Relaxed structures: CuCdAlSe3

In CuCdAlSe3, every Cd atom was replaced by Mg, Ca, Zn or Hg. Each began in the structure of CuCdAlSe3, and the atoms and the lattice relaxed within its symmetry.

CuCdAlSe3 (Cm), relaxed in HSE06 (VASP):
{"group": "Cm", "cell": {"a": 13.511, "b": 4.049, "c": 5.837, "beta": 115.44}, "sites": [["Al", "2a", 0.1572, 0.5, 0.629], ["Cd", "2a", 0.3294, 0, 0.3141], ["Cu", "2a", 0.4993, 0.5, 0.9993], ["Se", "2a", 0.0053, 0.5, 0.2291], ["Se", "2a", 0.1504, 0, 0.8649], ["Se", "2a", 0.3281, 0.5, 0.6034]]}

CuCdAlSe3 (Cm), relaxed in SG4 (VASP):
{"group": "Cm", "cell": {"a": 13.371, "b": 4.024, "c": 5.767, "beta": 115.36}, "sites": [["Al", "2a", 0.1571, 0.5, 0.6284], ["Cd", "2a", 0.3288, 0, 0.3133], ["Cu", "2a", 0.5, 0.5, 0.0012], ["Se", "2a", 0.0042, 0.5, 0.2213], ["Se", "2a", 0.1483, 0, 0.867], ["Se", "2a", 0.3313, 0.5, 0.6085]]}

CuCdAlSe3 (Cm), relaxed in MS2 (VASP):
{"group": "Cm", "cell": {"a": 13.417, "b": 4.035, "c": 5.789, "beta": 115.34}, "sites": [["Al", "2a", 0.1571, 0.5, 0.6289], ["Cd", "2a", 0.3291, 0, 0.313], ["Cu", "2a", 0.4998, 0.5, 0.0018], ["Se", "2a", 0.0051, 0.5, 0.2237], ["Se", "2a", 0.1484, 0, 0.8648], ["Se", "2a", 0.3302, 0.5, 0.6076]]}

CuCdAlSe3 (Cm), relaxed in AM05 (SIESTA):
{"group": "Cm", "cell": {"a": 13.513, "b": 4.073, "c": 5.819, "beta": 115.31}, "sites": [["Al", "2a", 0.157, 0.5, 0.6286], ["Cd", "2a", 0.3289, 0, 0.3146], ["Cu", "2a", 0.4999, 0.5, 0.0005], ["Se", "2a", 0.0037, 0.5, 0.2243], ["Se", "2a", 0.1501, 0, 0.8676], ["Se", "2a", 0.3301, 0.5, 0.6043]]}

CuMgAlSe3 (Cm), relaxed in PBEsol (Quantum ESPRESSO):
{"group": "Cm", "cell": {"a": 13.282, "b": 4.004, "c": 5.699, "beta": 115.32}, "sites": [["Al", "2a", 0.1578, 0.5, 0.6297], ["Cu", "2a", 0.4981, 0.5, 0.9975], ["Mg", "2a", 0.3299, 0, 0.3172], ["Se", "2a", 0.0011, 0.5, 0.224], ["Se", "2a", 0.1526, 0, 0.8768], ["Se", "2a", 0.3303, 0.5, 0.5945]]}

CuMgAlSe3 (Cm), relaxed in r2SCAN (VASP):
{"group": "Cm", "cell": {"a": 13.344, "b": 4.015, "c": 5.724, "beta": 115.36}, "sites": [["Al", "2a", 0.342, 0, 0.3697], ["Cu", "2a", 0.0023, 0, 0.0037], ["Mg", "2a", 0.1699, 0.5, 0.6822], ["Se", "2a", 0.172, 0, 0.4108], ["Se", "2a", 0.3454, 0.5, 0.1235], ["Se", "2a", 0.4987, 0, 0.7703]]}

CuMgAlSe3 (Cm), relaxed in SG4 (VASP):
{"group": "Cm", "cell": {"a": 13.266, "b": 4.0, "c": 5.698, "beta": 115.33}, "sites": [["Al", "2a", 0.3422, 0, 0.3707], ["Cu", "2a", 0.0015, 0, 0.0018], ["Mg", "2a", 0.1705, 0.5, 0.683], ["Se", "2a", 0.1696, 0, 0.4052], ["Se", "2a", 0.3474, 0.5, 0.1239], ["Se", "2a", 0.4991, 0, 0.7755]]}

CuMgAlSe3 (Cm), relaxed in AM05 (SIESTA):
{"group": "Cm", "cell": {"a": 13.413, "b": 4.05, "c": 5.753, "beta": 115.28}, "sites": [["Al", "2a", 0.3423, 0, 0.3705], ["Cu", "2a", 0.0015, 0, 0.0019], ["Mg", "2a", 0.1705, 0.5, 0.6826], ["Se", "2a", 0.1706, 0, 0.4069], ["Se", "2a", 0.3466, 0.5, 0.125], ["Se", "2a", 0.4988, 0, 0.7733]]}

CuCaAlSe3 (Cm), unstable to distortion according to a learned potential, relaxed in PBEsol (Quantum ESPRESSO):
{"group": "Cm", "cell": {"a": 13.62, "b": 4.077, "c": 5.904, "beta": 114.26}, "sites": [["Al", "2a", 0.1567, 0.5, 0.6261], ["Ca", "2a", 0.327, 0, 0.3047], ["Cu", "2a", 0.4992, 0.5, 0.0071], ["Se", "2a", 0.016, 0.5, 0.2245], ["Se", "2a", 0.1385, 0, 0.8445], ["Se", "2a", 0.3323, 0.5, 0.6328]]}

CuCaAlSe3 (Cm), unstable to distortion according to a learned potential, relaxed in r2SCAN (VASP):
{"group": "Cm", "cell": {"a": 13.774, "b": 4.099, "c": 5.946, "beta": 114.46}, "sites": [["Al", "2a", 0.1565, 0.5, 0.6259], ["Ca", "2a", 0.328, 0, 0.3059], ["Cu", "2a", 0.4992, 0.5, 0.0057], ["Se", "2a", 0.0168, 0.5, 0.228], ["Se", "2a", 0.1397, 0, 0.8427], ["Se", "2a", 0.3295, 0.5, 0.6316]]}

CuCaAlSe3 (Cm), unstable to distortion according to a learned potential, relaxed in SG4 (VASP):
{"group": "Cm", "cell": {"a": 13.573, "b": 4.076, "c": 5.923, "beta": 114.17}, "sites": [["Al", "2a", 0.1568, 0.5, 0.6254], ["Ca", "2a", 0.3255, 0, 0.3037], ["Cu", "2a", 0, 0, 0.0092], ["Se", "2a", 0.0164, 0.5, 0.2252], ["Se", "2a", 0.1379, 0, 0.8415], ["Se", "2a", 0.3331, 0.5, 0.6348]]}

CuCaAlSe3 (Cm), unstable to distortion according to a learned potential, relaxed in AM05 (SIESTA):
{"group": "Cm", "cell": {"a": 13.739, "b": 4.126, "c": 5.937, "beta": 114.18}, "sites": [["Al", "2a", 0.1565, 0.5, 0.6259], ["Ca", "2a", 0.3271, 0, 0.3062], ["Cu", "2a", 0.4996, 0.5, 0.0068], ["Se", "2a", 0.0151, 0.5, 0.2267], ["Se", "2a", 0.1403, 0, 0.8449], ["Se", "2a", 0.3311, 0.5, 0.6293]]}

CuZnAlSe3 (Cm), relaxed in HSE06 (VASP):
{"group": "Cm", "cell": {"a": 13.192, "b": 3.973, "c": 5.665, "beta": 115.39}, "sites": [["Al", "2a", 0.3412, 0, 0.3667], ["Cu", "2a", 0.0042, 0, 0.009], ["Se", "2a", 0.0032, 0.5, 0.7653], ["Se", "2a", 0.1731, 0, 0.4279], ["Se", "2a", 0.3396, 0.5, 0.1115], ["Zn", "2a", 0.1689, 0.5, 0.6799]]}

CuZnAlSe3 (Cm), relaxed in PBEsol (Quantum ESPRESSO):
{"group": "Cm", "cell": {"a": 13.046, "b": 3.947, "c": 5.579, "beta": 115.31}, "sites": [["Al", "2a", 0.1587, 0.5, 0.6841], ["Cu", "2a", 0.4958, 0.5, 0.0001], ["Se", "2a", 0.1586, 0, 0.4234], ["Se", "2a", 0.3302, 0.5, 0.0851], ["Se", "2a", 0.4951, 0, 0.7648], ["Zn", "2a", 0.3312, 0, 0.3422]]}

CuZnAlSe3 (Cm), relaxed in SG4 (VASP):
{"group": "Cm", "cell": {"a": 13.047, "b": 3.946, "c": 5.582, "beta": 115.32}, "sites": [["Al", "2a", 0.1587, 0.5, 0.6846], ["Cu", "2a", 0.4962, 0.5, 0.0001], ["Se", "2a", 0.1587, 0, 0.4244], ["Se", "2a", 0.3302, 0.5, 0.0845], ["Se", "2a", 0.4951, 0, 0.7643], ["Zn", "2a", 0.3309, 0, 0.3417]]}

CuZnAlSe3 (Cm), relaxed in AM05 (SIESTA):
{"group": "Cm", "cell": {"a": 13.184, "b": 3.99, "c": 5.648, "beta": 115.34}, "sites": [["Al", "2a", 0.1584, 0.5, 0.633], ["Cu", "2a", 0.4962, 0.5, 0.9919], ["Se", "2a", 0.1592, 0, 0.8916], ["Se", "2a", 0.3293, 0.5, 0.5751], ["Se", "2a", 0.4955, 0, 0.2277], ["Zn", "2a", 0.331, 0, 0.3206]]}

CuHgAlSe3 (Cm), relaxed in PBEsol (Quantum ESPRESSO):
{"group": "Cm", "cell": {"a": 13.422, "b": 4.027, "c": 5.798, "beta": 115.56}, "sites": [["Al", "2a", 0.1564, 0.5, 0.6304], ["Cu", "2a", 0.499, 0.5, 0.9979], ["Hg", "2a", 0.3317, 0, 0.3146], ["Se", "2a", 0.0052, 0.5, 0.2178], ["Se", "2a", 0.1469, 0, 0.867], ["Se", "2a", 0.3307, 0.5, 0.612]]}

CuHgAlSe3 (Cm), relaxed in r2SCAN (VASP):
{"group": "Cm", "cell": {"a": 13.518, "b": 4.039, "c": 5.853, "beta": 115.64}, "sites": [["Al", "2a", 0.156, 0.5, 0.6306], ["Cu", "2a", 0.4989, 0.5, 0.9967], ["Hg", "2a", 0.3328, 0, 0.3155], ["Se", "2a", 0.0067, 0.5, 0.2223], ["Se", "2a", 0.147, 0, 0.863], ["Se", "2a", 0.3283, 0.5, 0.6117]]}

CuHgAlSe3 (Cm), relaxed in SG4 (VASP):
{"group": "Cm", "cell": {"a": 13.412, "b": 4.025, "c": 5.8, "beta": 115.56}, "sites": [["Al", "2a", 0.3436, 0, 0.3703], ["Cu", "2a", 0.0004, 0, 0.0009], ["Hg", "2a", 0.169, 0.5, 0.6858], ["Se", "2a", 0.1692, 0, 0.3873], ["Se", "2a", 0.3532, 0.5, 0.1343], ["Se", "2a", 0.4949, 0, 0.7816]]}

CuHgAlSe3 (Cm), relaxed in MS2 (VASP):
{"group": "Cm", "cell": {"a": 13.447, "b": 4.024, "c": 5.828, "beta": 115.65}, "sites": [["Al", "2a", 0.156, 0.5, 0.6312], ["Cu", "2a", 0.4985, 0.5, 0.9962], ["Hg", "2a", 0.3332, 0, 0.3159], ["Se", "2a", 0.0061, 0.5, 0.2205], ["Se", "2a", 0.147, 0, 0.865], ["Se", "2a", 0.3289, 0.5, 0.6109]]}

CuHgAlSe3 (Cm), relaxed in AM05 (SIESTA):
{"group": "Cm", "cell": {"a": 13.53, "b": 4.077, "c": 5.854, "beta": 115.48}, "sites": [["Al", "2a", 0.3434, 0, 0.3707], ["Cu", "2a", 0.4998, 0.5, 0.9987], ["Hg", "2a", 0.1706, 0.5, 0.6863], ["Se", "2a", 0.1693, 0, 0.3905], ["Se", "2a", 0.3518, 0.5, 0.1353], ["Se", "2a", 0.4954, 0, 0.7787]]}

CuMgAlSe3 (Cm), held on the lattice of CuCdAlSe3, relaxed in HSE06 (VASP):
{"group": "Cm", "cell": {"a": 13.524, "b": 4.053, "c": 5.842, "beta": 115.44}, "sites": [["Al", "2a", 0.3418, 0, 0.3708], ["Cu", "2a", 0.0024, 0, 0.0029], ["Mg", "2a", 0.1703, 0.5, 0.6822], ["Se", "2a", 0.1737, 0, 0.4139], ["Se", "2a", 0.3439, 0.5, 0.126], ["Se", "2a", 0.4982, 0, 0.7643]]}

CuMgAlSe3 (Cm), held on the lattice of CuCdAlSe3, relaxed in PBEsol (Quantum ESPRESSO):
{"group": "Cm", "cell": {"a": 13.378, "b": 4.027, "c": 5.762, "beta": 115.35}, "sites": [["Al", "2a", 0.1577, 0.5, 0.6291], ["Cu", "2a", 0.4981, 0.5, 0.9977], ["Mg", "2a", 0.3299, 0, 0.3175], ["Se", "2a", 0.0014, 0.5, 0.2248], ["Se", "2a", 0.1525, 0, 0.8759], ["Se", "2a", 0.3301, 0.5, 0.5948]]}

CuMgAlSe3 (Cm), held on the lattice of CuCdAlSe3, relaxed in r2SCAN (VASP):
{"group": "Cm", "cell": {"a": 13.474, "b": 4.042, "c": 5.814, "beta": 115.39}, "sites": [["Al", "2a", 0.158, 0.5, 0.6293], ["Cu", "2a", 0.4976, 0.5, 0.9972], ["Mg", "2a", 0.33, 0, 0.3177], ["Se", "2a", 0.0018, 0.5, 0.2315], ["Se", "2a", 0.1547, 0, 0.875], ["Se", "2a", 0.3277, 0.5, 0.5891]]}

CuMgAlSe3 (Cm), held on the lattice of CuCdAlSe3, relaxed in SG4 (VASP):
{"group": "Cm", "cell": {"a": 13.37, "b": 4.025, "c": 5.767, "beta": 115.37}, "sites": [["Al", "2a", 0.1577, 0.5, 0.6286], ["Cu", "2a", 0.4985, 0.5, 0.9985], ["Mg", "2a", 0.3294, 0, 0.3172], ["Se", "2a", 0.0013, 0.5, 0.2254], ["Se", "2a", 0.1525, 0, 0.875], ["Se", "2a", 0.3302, 0.5, 0.595]]}

CuMgAlSe3 (Cm), held on the lattice of CuCdAlSe3, relaxed in AM05 (SIESTA):
{"group": "Cm", "cell": {"a": 13.497, "b": 4.068, "c": 5.813, "beta": 115.32}, "sites": [["Al", "2a", 0.1577, 0.5, 0.6289], ["Cu", "2a", 0.4985, 0.5, 0.9984], ["Mg", "2a", 0.3294, 0, 0.3175], ["Se", "2a", 0.0015, 0.5, 0.2277], ["Se", "2a", 0.1533, 0, 0.8741], ["Se", "2a", 0.3292, 0.5, 0.5933]]}
